Relaxed surfaces of Mn3Ru (Fm-3m)

Miller indices refer to the conventional cell with roughly a = 6.0 Å. A slab's termination, or an adsorbate's site, needn't be the most stable one. Unless it was free, the lattice is the bulk crystal's, which may come from another functional.

A (110) slab (15 Mn and 5 Ru atoms, net moment 20.4 μB), relaxed in r2SCAN:
20
Lattice="4.2945 0 0 0 6.0734 0 0 0 23.009" pbc="T T F"
Mn 2.147 1.477 7.127
Mn 2.147 4.597 7.127
Ru 0 0 7.349
Mn 0 3.037 7.358
Ru 2.147 3.037 9.316
Mn 2.147 0 9.358
Mn 0 1.501 9.388
Mn 0 4.572 9.388
Ru 0 0 11.505
Mn 2.147 1.544 11.505
Mn 0 3.037 11.505
Mn 2.147 4.53 11.505
Mn 0 1.501 13.621
Mn 0 4.572 13.621
Mn 2.147 0 13.651
Ru 2.147 3.037 13.693
Ru 0 0 15.66
Mn 0 3.037 15.651
Mn 2.147 1.477 15.882
Mn 2.147 4.597 15.882

A (100) slab (12 Mn and 4 Ru atoms, net moment 17.5 μB), relaxed in r2SCAN with the first 8 atoms held:
16
Lattice="4.2945 0 0 0 4.2945 0 0 0 25.0484" pbc="T T F"
Ru 0 0 10.247
Mn 2.147 2.147 10.247
Mn 2.147 0 11.765
Mn 0 2.147 11.765
Mn 0 0 13.283
Ru 2.147 2.147 13.283
Mn 2.147 0 14.802
Mn 0 2.147 14.802
Mn 0 0 7.174
Ru 2.147 2.147 7.353
Mn 2.147 0 8.711
Mn 0 2.147 8.711
Mn 2.147 2.147 16.269
Ru 0 0 16.389
Mn 2.147 0 17.851
Mn 0 2.147 17.851

A (111) slab (9 Mn and 3 Ru atoms, net moment 11.7 μB), relaxed in r2SCAN with the first 4 atoms held:
12
Lattice="4.2945 0 0 -2.1473 3.7192 0 0 0 24.0628" pbc="T T F"
Mn 2.147 1.24 10.716
Mn 0 0 11.593
Ru 0 2.479 12.47
Mn 2.147 1.24 13.346
Mn 0 2.479 7.389
Mn 2.147 1.24 8.155
Ru 0 0 8.882
Mn 0 2.479 9.881
Mn 0 0 14.199
Mn 0 2.479 15.309
Ru 2.147 1.24 15.811
Mn 0 0 16.847

A (331) slab (48 Mn and 16 Ru atoms, net moment 65.9 μB), relaxed in r2SCAN with the first 22 atoms held:
64
Lattice="8.589 0 0 2.1473 9.3597 0 0 0 25.5666" pbc="T T F"
Mn 2.147 5.419 11.042
Mn 6.442 5.419 11.042
Mn 4.295 3.941 11.39
Mn 8.589 3.941 11.39
Mn 2.147 2.463 11.738
Mn 6.442 2.463 11.738
Ru 4.295 0.985 12.087
Ru 8.589 0.985 12.087
Mn 4.295 8.867 12.435
Mn 8.589 8.867 12.435
Mn 2.147 7.389 12.783
Mn 6.442 7.389 12.783
Mn 4.295 5.911 13.132
Mn 8.589 5.911 13.132
Ru 2.147 4.434 13.48
Ru 6.442 4.434 13.48
Mn 4.295 2.956 13.828
Mn 8.589 2.956 13.828
Mn 2.147 1.478 14.177
Mn 6.442 1.478 14.177
Mn 0 0 14.525
Mn 4.295 0 14.525
Mn 4.274 2.803 7.488
Mn 1.894 1.461 7.563
Mn 6.659 1.476 7.568
Ru 4.277 0.185 7.999
Mn 8.456 7.919 8.127
Mn 4.393 7.907 8.17
Ru 2.125 9.204 8.171
Mn 6.462 6.326 8.71
Mn 2.101 6.489 8.685
Mn 8.621 4.778 8.817
Mn 4.244 5.005 8.934
Ru 2.205 3.421 9.308
Ru 6.379 3.461 9.287
Mn 8.575 2.055 9.556
Mn 4.316 1.942 9.783
Mn 2.112 0.488 10.004
Mn 6.483 0.469 10.001
Mn 6.446 8.404 10.301
Mn 2.15 8.361 10.467
Ru 8.577 6.871 10.621
Ru 4.309 6.911 10.681
Ru 4.28 7.868 14.886
Ru 8.601 7.907 14.945
Mn 6.439 6.417 15.1
Mn 2.143 6.374 15.265
Mn 4.33 4.93 15.562
Mn 8.548 4.95 15.565
Mn 2.126 3.477 15.784
Mn 6.456 3.364 16.011
Ru 4.236 1.998 16.258
Ru 8.652 1.957 16.28
Mn 2.198 0.414 16.633
Mn 6.41 0.641 16.749
Mn 6.488 8.29 16.882
Mn 2.127 8.453 16.857
Ru 6.464 5.575 17.396
Mn 4.196 6.871 17.397
Mn 8.722 6.86 17.44
Ru 2.165 5.234 17.567
Mn 8.372 3.943 17.999
Mn 4.548 3.958 18.004
Mn 2.168 2.616 18.078
